Relaxed structures from a DFT study of interstitial Zn at the As core of the 30° Shockley partial in GaAs (F-43m)

They can include metastable forms and reference structures, such as a clean host or a free molecule. Learned potentials proposed many of the starting structures, and made any amorphous part.

The defect in the dipole's cell (As288Ga288Zn, charge -2), relaxed in r2SCAN:
577
Lattice="21.4436 -19.6645 0.9696 20.3312 19.6645 -0.8532 0 0 16.0337" pbc="T T T"
As 12.494 9.412 -0.361
Ga 28.732 10.255 -0.279
As 17.19 6.132 -0.185
As 24.155 6.133 -0.151
Ga 19.51 6.943 -0.151
Ga 26.46 6.954 -0.202
As 19.49 9.4 -0.161
As 26.433 9.407 -0.203
Ga 14.828 10.218 -0.233
Ga 21.808 10.217 -0.153
As 14.854 12.68 -0.203
Ga 17.244 3.675 -0.12
Ga 24.218 3.68 -0.099
As 21.816 12.673 -0.115
Ga 17.185 13.49 -0.128
Ga 24.132 13.496 -0.139
As 24.171 15.952 -0.06
Ga 15.1 0.413 0.048
As 17.245 15.946 -0.04
Ga 19.576 16.778 -0.01
As 12.807 -0.414 0.138
Ga 26.859 -2.854 0.236
Ga 12.956 -2.856 0.271
As 29.295 -6.931 0.403
As 31.642 -3.579 0.396
Ga 10.684 -6.147 0.487
Ga 31.623 -6.062 0.495
As 10.654 -3.676 0.532
Ga 9.776 -0.601 0.543
As 8.384 -6.971 0.612
Ga 6.16 -2.895 0.751
Ga 33.998 -2.801 0.864
As 6.337 -0.429 0.925
Ga 4.036 0.422 0.972
As 41.189 -0.423 1.11
Ga 38.912 0.418 1.168
As 4.239 2.88 1.215
As 34.158 -0.359 1.283
Ga 6.596 3.678 1.301
As 6.647 6.143 1.381
Ga 34.488 3.754 1.51
As 34.528 6.195 1.539
Ga 8.993 6.929 1.556
Ga 11.328 10.258 1.617
As 11.375 2.78 1.669
As 32.188 3.003 1.677
As 13.68 6.12 1.72
Ga 29.908 7.008 1.674
As 29.893 9.445 1.697
Ga 13.686 3.649 1.791
As 27.622 6.143 1.793
Ga 16.005 6.94 1.804
As 15.998 9.401 1.784
As 22.961 9.393 1.847
Ga 18.323 10.215 1.84
Ga 25.27 10.209 1.812
As 18.434 2.858 1.902
As 25.381 2.861 1.91
Ga 20.741 3.673 1.915
Ga 27.677 3.687 1.851
As 20.68 6.127 1.86
Ga 22.99 6.941 1.854
As 18.34 12.673 1.878
As 25.261 12.656 1.853
Ga 20.661 13.493 1.899
As 23.22 -0.416 2.046
As 30.04 -0.402 1.954
Ga 18.582 0.406 2.033
Ga 25.517 0.408 2.009
As 20.711 15.949 1.983
Ga 23.032 16.785 1.969
As 16.298 -0.416 2.054
As 18.726 -16.784 2.215
Ga 21.042 -15.955 2.186
As 21.046 -3.682 2.187
Ga 16.404 -2.867 2.194
Ga 23.355 -2.868 2.19
Zn 11.692 0.407 2.22
As 21.108 -13.499 2.258
Ga 16.501 -12.664 2.314
Ga 23.431 -12.681 2.271
As 16.506 -10.216 2.335
As 23.452 -10.224 2.294
Ga 18.814 -9.401 2.292
Ga 25.78 -9.415 2.343
As 25.77 -6.956 2.31
As 18.792 -6.95 2.271
Ga 14.165 -6.146 2.33
Ga 21.103 -6.135 2.257
As 14.116 -3.702 2.27
As 28.051 -3.674 2.285
Ga 30.371 -2.815 2.321
Ga 11.881 -9.436 2.433
As 11.872 -7 2.438
Ga 28.094 -6.131 2.38
Ga 32.165 0.662 2.378
As 30.451 -10.255 2.484
As 32.792 -6.928 2.536
Ga 7.233 -6.195 2.649
As 7.229 -3.762 2.739
Ga 9.523 -2.968 2.666
Ga 35.133 -6.145 2.759
As 35.186 -3.687 2.847
Ga 37.543 -2.886 2.943
As 2.838 -0.413 2.95
Ga 0.553 0.421 3.017
Ga 7.374 0.39 3.036
As 37.777 -0.433 3.155
As 9.576 -0.582 3.322
Ga 35.498 0.37 3.252
As 7.763 2.833 3.311
As 35.614 2.859 3.464
Ga 10.165 3.581 3.602
As 10.155 6.075 3.598
Ga 33.378 7.01 3.559
As 12.492 9.409 3.648
Ga 31.082 3.858 3.692
As 31.05 6.273 3.683
Ga 12.484 6.929 3.695
Ga 28.734 10.223 3.729
As 14.931 2.837 3.826
As 28.84 2.869 3.843
As 17.191 6.127 3.822
Ga 26.461 6.951 3.804
As 19.488 9.395 3.846
As 26.43 9.398 3.805
Ga 14.823 10.222 3.776
As 14.845 12.687 3.807
As 21.914 2.856 3.931
Ga 17.239 3.67 3.883
Ga 24.214 3.674 3.909
As 24.157 6.127 3.856
Ga 19.508 6.94 3.857
Ga 21.804 10.212 3.856
As 21.808 12.666 3.894
Ga 17.178 13.493 3.885
Ga 24.12 13.488 3.873
Ga 22.049 0.403 4.037
Ga 28.912 0.388 3.979
As 17.233 15.95 3.979
As 24.149 15.939 3.952
Ga 19.565 16.782 4.003
As 12.935 -0.47 4.123
As 19.755 -0.412 4.053
As 26.629 -0.417 4.055
Ga 15.171 0.385 4.07
As 22.186 -16.781 4.18
Ga 17.576 -15.96 4.237
Ga 24.523 -15.958 4.198
As 17.574 -3.683 4.206
As 24.533 -3.689 4.219
Ga 19.873 -2.863 4.178
As 17.641 -13.502 4.302
As 24.589 -13.499 4.274
Ga 19.953 -12.681 4.27
As 19.969 -10.225 4.293
Ga 15.348 -9.402 4.347
Ga 22.286 -9.409 4.294
As 15.326 -6.956 4.331
As 22.269 -6.954 4.271
Ga 17.628 -6.133 4.274
Ga 24.589 -6.143 4.298
Ga 12.991 -2.899 4.301
Ga 26.848 -2.861 4.253
Ga 26.929 -12.7 4.351
As 13.043 -10.219 4.431
As 26.955 -10.231 4.361
As 29.297 -6.932 4.41
As 31.655 -3.579 4.401
Ga 29.287 -9.408 4.463
Ga 10.734 -6.279 4.486
Ga 31.627 -6.063 4.502
As 10.759 -3.878 4.524
As 8.399 -7.006 4.621
Ga 6.118 -2.877 4.771
Ga 34.035 -2.84 4.857
Ga 32.248 0.658 4.861
As 6.168 -0.421 4.981
Ga 3.929 0.431 5.001
As 41.16 -0.417 5.129
Ga 38.87 0.416 5.203
As 4.227 2.881 5.231
As 34.367 -0.426 5.28
Ga 6.604 3.655 5.318
As 6.645 6.126 5.397
Ga 34.508 3.76 5.485
As 34.534 6.198 5.54
As 32.224 2.982 5.641
Ga 8.988 6.924 5.567
Ga 11.326 10.256 5.625
As 11.417 2.774 5.682
As 13.683 6.118 5.724
Ga 29.903 7.013 5.717
As 29.894 9.445 5.725
Ga 13.726 3.65 5.793
Ga 27.669 3.69 5.83
As 27.617 6.144 5.803
Ga 16.007 6.939 5.809
As 15.997 9.399 5.79
Ga 18.322 10.211 5.847
Ga 25.273 10.211 5.821
As 9.527 -0.642 5.928
As 30.238 -0.345 5.949
As 18.437 2.859 5.908
As 25.375 2.861 5.919
Ga 20.743 3.674 5.924
As 20.682 6.128 5.868
Ga 22.992 6.942 5.86
As 22.963 9.394 5.855
As 18.338 12.666 5.884
As 25.267 12.658 5.857
Ga 20.657 13.489 5.907
Ga 25.482 0.407 6.043
As 20.703 15.943 5.989
Ga 23.018 16.78 5.977
As 16.336 -0.42 6.086
As 23.196 -0.419 6.067
Ga 11.746 0.335 6.083
Ga 18.61 0.409 6.057
As 18.714 -16.784 6.227
Ga 21.034 -15.956 6.197
As 21.042 -3.684 6.198
Ga 16.422 -2.871 6.214
Ga 23.35 -2.869 6.201
As 21.104 -13.498 6.267
Ga 16.505 -12.661 6.319
Ga 23.429 -12.681 6.28
As 16.506 -10.214 6.343
As 23.453 -10.222 6.302
Ga 18.814 -9.4 6.301
As 18.791 -6.95 6.281
As 25.777 -6.948 6.318
Ga 21.1 -6.135 6.267
As 14.142 -3.72 6.298
As 28.074 -3.655 6.29
Ga 30.398 -2.778 6.32
Ga 25.782 -9.41 6.351
Ga 14.173 -6.162 6.352
Ga 28.104 -6.118 6.386
As 30.448 -10.259 6.494
Ga 11.89 -9.458 6.468
As 11.889 -7.034 6.478
As 32.787 -6.93 6.547
Ga 9.578 -3.009 6.492
Ga 7.24 -6.182 6.644
As 7.255 -3.749 6.721
Ga 35.127 -6.145 6.778
As 35.17 -3.685 6.881
Ga 37.521 -2.873 6.962
As 2.788 -0.42 6.976
Ga 7.506 0.344 6.973
Ga 0.529 0.425 7.034
As 37.696 -0.412 7.201
Ga 35.404 0.452 7.336
As 7.803 2.8 7.321
As 35.594 2.911 7.485
Ga 10.183 3.568 7.621
As 10.165 6.064 7.598
Ga 33.38 6.98 7.574
Ga 31.082 3.734 7.68
As 31.071 6.183 7.683
Ga 12.489 6.928 7.701
As 12.494 9.406 7.655
Ga 28.731 10.252 7.736
As 14.939 2.85 7.838
As 28.811 2.89 7.842
As 17.192 6.131 7.829
Ga 26.46 6.951 7.815
As 26.434 9.402 7.813
Ga 14.826 10.216 7.783
As 14.85 12.678 7.813
Ga 28.995 0.446 7.914
As 21.917 2.857 7.941
Ga 17.25 3.674 7.891
Ga 24.218 3.679 7.918
As 24.155 6.132 7.866
Ga 19.511 6.943 7.865
As 19.489 9.398 7.855
Ga 21.806 10.215 7.863
As 21.812 12.67 7.901
Ga 17.181 13.489 7.889
Ga 24.125 13.496 7.874
As 26.696 -0.405 8.034
As 17.238 15.944 7.977
As 24.163 15.947 7.95
Ga 19.566 16.777 8.009
As 12.864 -0.436 8.136
As 19.761 -0.415 8.079
Ga 15.133 0.399 8.05
Ga 22.047 0.405 8.061
As 22.182 -16.779 8.189
Ga 24.519 -15.953 8.207
As 17.58 -3.689 8.225
As 24.54 -3.681 8.226
Ga 19.877 -2.867 8.194
Ga 17.575 -15.953 8.251
As 17.638 -13.496 8.313
As 24.587 -13.496 8.285
Ga 19.951 -12.678 8.28
As 19.969 -10.221 8.303
Ga 22.286 -9.406 8.302
As 22.272 -6.95 8.279
Ga 17.63 -6.139 8.289
Ga 24.592 -6.137 8.304
Ga 12.959 -2.887 8.28
Ga 26.858 -2.853 8.254
Ga 26.928 -12.7 8.358
As 26.954 -10.232 8.368
Ga 15.348 -9.414 8.363
As 15.329 -6.968 8.351
As 29.294 -6.932 8.419
As 31.641 -3.579 8.413
As 13.047 -10.247 8.456
Ga 29.286 -9.408 8.47
Ga 10.72 -6.2 8.472
Ga 31.622 -6.062 8.512
As 10.702 -3.779 8.496
As 8.4 -6.981 8.623
Ga 6.142 -2.87 8.76
Ga 33.998 -2.801 8.881
As 6.239 -0.416 8.943
Ga 3.976 0.418 8.971
As 41.166 -0.424 9.137
Ga 38.896 0.418 9.19
As 4.235 2.874 9.23
As 34.162 -0.359 9.302
Ga 6.615 3.641 9.313
As 6.649 6.118 9.396
Ga 34.488 3.754 9.533
As 34.528 6.195 9.568
Ga 8.992 6.92 9.565
Ga 11.327 10.255 9.631
As 11.419 2.789 9.701
As 32.188 3.002 9.697
As 13.686 6.124 9.733
Ga 29.909 7.009 9.692
As 29.894 9.446 9.714
As 9.431 -0.576 9.767
Ga 13.726 3.658 9.805
As 27.623 6.143 9.811
Ga 16.01 6.942 9.818
As 15.999 9.403 9.801
Ga 25.274 10.216 9.825
As 18.436 2.86 9.918
As 25.381 2.862 9.928
Ga 20.743 3.675 9.932
Ga 27.677 3.688 9.869
As 20.681 6.128 9.877
Ga 22.992 6.944 9.871
As 22.964 9.396 9.863
Ga 18.324 10.216 9.856
As 18.339 12.673 9.894
As 25.27 12.664 9.86
Ga 20.66 13.493 9.914
As 30.042 -0.402 9.972
Ga 25.52 0.409 10.029
As 20.708 15.948 9.998
Ga 23.027 16.784 9.975
As 16.297 -0.415 10.077
As 23.223 -0.415 10.071
Ga 11.611 0.339 10.095
Ga 18.582 0.409 10.059
As 18.719 -16.783 10.233
Ga 21.034 -15.952 10.203
As 21.048 -3.683 10.211
Ga 16.406 -2.867 10.217
Ga 23.357 -2.867 10.211
As 21.104 -13.497 10.275
Ga 16.501 -12.666 10.336
Ga 23.427 -12.678 10.287
As 23.451 -10.222 10.311
Ga 18.815 -9.402 10.313
As 18.794 -6.95 10.295
As 25.769 -6.954 10.325
Ga 21.104 -6.135 10.277
As 14.118 -3.7 10.289
As 28.051 -3.673 10.301
Ga 30.371 -2.815 10.338
As 16.506 -10.218 10.359
Ga 25.778 -9.413 10.357
Ga 14.162 -6.146 10.353
Ga 28.093 -6.13 10.395
Ga 32.168 0.662 10.397
As 30.451 -10.261 10.498
Ga 11.881 -9.429 10.466
As 11.869 -6.994 10.467
Ga 9.538 -2.864 10.484
As 32.791 -6.93 10.552
Ga 7.243 -6.172 10.648
As 7.26 -3.74 10.723
Ga 35.132 -6.146 10.776
As 35.186 -3.688 10.865
Ga 37.542 -2.887 10.964
As 2.81 -0.414 10.963
Ga 0.535 0.423 11.041
Ga 7.569 0.362 10.97
As 37.777 -0.435 11.183
Ga 35.499 0.368 11.276
As 7.796 2.821 11.336
As 35.615 2.856 11.485
Ga 10.17 3.59 11.622
As 10.165 6.08 11.607
Ga 33.375 7.021 11.586
Ga 31.083 3.861 11.71
As 31.05 6.276 11.702
Ga 12.492 6.935 11.709
As 12.495 9.413 11.663
Ga 28.737 10.237 11.741
As 14.936 2.855 11.849
As 17.192 6.131 11.839
Ga 26.463 6.958 11.821
As 26.433 9.407 11.819
Ga 14.827 10.225 11.792
As 14.848 12.689 11.825
As 21.913 2.857 11.949
As 28.842 2.871 11.861
Ga 17.25 3.675 11.902
Ga 24.215 3.676 11.926
As 24.158 6.13 11.873
Ga 19.511 6.943 11.874
As 19.49 9.398 11.863
Ga 21.807 10.216 11.871
As 21.813 12.67 11.907
Ga 17.181 13.494 11.903
Ga 24.126 13.493 11.878
Ga 28.914 0.39 11.997
As 24.16 15.946 11.956
As 17.238 15.95 11.998
Ga 19.571 16.782 12.021
As 12.847 -0.44 12.095
As 19.748 -0.412 12.079
As 26.632 -0.416 12.074
Ga 15.118 0.405 12.056
Ga 22.045 0.405 12.059
As 22.184 -16.78 12.194
Ga 24.522 -15.955 12.203
As 17.569 -3.681 12.231
As 24.536 -3.689 12.237
Ga 19.87 -2.863 12.199
Ga 17.576 -15.961 12.257
As 17.642 -13.504 12.322
As 24.588 -13.497 12.289
Ga 19.954 -12.682 12.289
As 19.971 -10.226 12.313
Ga 22.287 -9.409 12.312
As 22.272 -6.955 12.29
Ga 17.626 -6.131 12.296
Ga 24.59 -6.142 12.314
Ga 12.96 -2.885 12.294
Ga 26.85 -2.861 12.271
Ga 26.929 -12.697 12.354
As 26.954 -10.229 12.372
Ga 15.346 -9.397 12.369
As 15.322 -6.952 12.354
As 29.298 -6.931 12.425
As 31.656 -3.579 12.418
As 13.037 -10.203 12.465
Ga 29.288 -9.407 12.474
Ga 10.705 -6.18 12.476
Ga 31.627 -6.063 12.518
As 10.686 -3.747 12.459
As 8.397 -6.989 12.626
Ga 6.138 -2.886 12.753
Ga 34.034 -2.842 12.876
As 6.233 -0.418 12.89
Ga 32.248 0.658 12.88
Ga 3.974 0.433 12.964
As 41.17 -0.418 13.161
Ga 38.877 0.415 13.231
As 4.236 2.884 13.233
As 34.365 -0.428 13.301
Ga 6.603 3.68 13.307
As 6.645 6.145 13.402
Ga 34.508 3.759 13.502
As 34.537 6.198 13.557
Ga 8.99 6.935 13.572
Ga 11.328 10.259 13.641
As 11.411 2.814 13.708
As 32.225 2.983 13.658
As 13.685 6.131 13.743
Ga 29.905 7.023 13.733
As 29.891 9.459 13.74
Ga 13.729 3.667 13.816
Ga 27.67 3.695 13.847
As 27.619 6.151 13.819
Ga 16.012 6.945 13.827
As 16.001 9.404 13.807
Ga 25.273 10.212 13.836
As 18.432 2.86 13.93
As 25.376 2.863 13.936
Ga 20.741 3.673 13.943
As 20.68 6.127 13.886
Ga 22.992 6.943 13.877
As 22.963 9.395 13.871
Ga 18.326 10.215 13.864
As 18.345 12.671 13.901
As 25.263 12.661 13.87
Ga 20.667 13.493 13.922
As 30.239 -0.345 13.967
As 20.721 15.949 14.006
Ga 23.042 16.785 13.986
As 9.468 -0.564 14.06
As 16.274 -0.412 14.09
As 23.198 -0.419 14.083
Ga 11.73 0.387 14.088
Ga 18.57 0.407 14.067
Ga 25.484 0.409 14.06
As 18.718 -16.785 14.245
Ga 21.038 -15.957 14.212
As 21.043 -3.684 14.215
Ga 16.398 -2.863 14.227
Ga 23.352 -2.869 14.219
As 21.107 -13.5 14.285
Ga 16.507 -12.661 14.337
Ga 23.431 -12.682 14.296
As 23.456 -10.223 14.32
Ga 18.816 -9.401 14.318
As 18.793 -6.95 14.298
As 25.779 -6.948 14.333
Ga 21.102 -6.136 14.284
As 14.107 -3.698 14.304
As 28.075 -3.655 14.306
Ga 30.399 -2.778 14.337
As 16.508 -10.214 14.36
Ga 25.783 -9.41 14.364
Ga 14.158 -6.141 14.363
Ga 28.106 -6.119 14.402
As 30.45 -10.251 14.506
Ga 11.871 -9.397 14.485
As 11.848 -6.948 14.491
Ga 9.536 -2.979 14.484
As 32.789 -6.927 14.563
Ga 7.236 -6.189 14.651
As 7.239 -3.752 14.728
Ga 35.129 -6.143 14.795
As 35.173 -3.684 14.899
Ga 7.381 0.449 14.903
Ga 37.524 -2.874 14.98
As 2.868 -0.415 14.982
Ga 0.583 0.42 15.05
As 37.697 -0.413 15.222
As 7.781 2.859 15.331
Ga 35.405 0.451 15.354
As 35.597 2.909 15.5
As 10.157 6.089 15.61
Ga 33.376 6.99 15.581
Ga 10.182 3.604 15.653
Ga 31.082 3.737 15.695
As 31.07 6.187 15.698
Ga 12.489 6.934 15.723
Ga 28.995 0.447 15.93
As 14.926 2.86 15.863
As 28.811 2.891 15.858
As 26.697 -0.405 16.049
As 21.916 2.857 15.959
As 19.747 -0.414 16.081
Ga 22.038 0.405 16.07
As 22.192 -16.782 16.203
Ga 24.526 -15.957 16.215
As 17.57 -3.686 16.232
As 24.542 -3.683 16.242
Ga 19.87 -2.866 16.205
Ga 17.579 -15.954 16.268
As 17.641 -13.497 16.329
As 24.592 -13.499 16.3
Ga 19.954 -12.679 16.296
As 19.972 -10.223 16.319
Ga 22.289 -9.407 16.319
As 22.274 -6.951 16.295
Ga 17.626 -6.136 16.299
Ga 24.595 -6.139 16.321
Ga 26.928 -12.691 16.369
As 26.954 -10.226 16.383
Ga 15.346 -9.408 16.373
As 15.323 -6.961 16.356
As 13.041 -10.232 16.453
Ga 29.287 -9.407 16.486
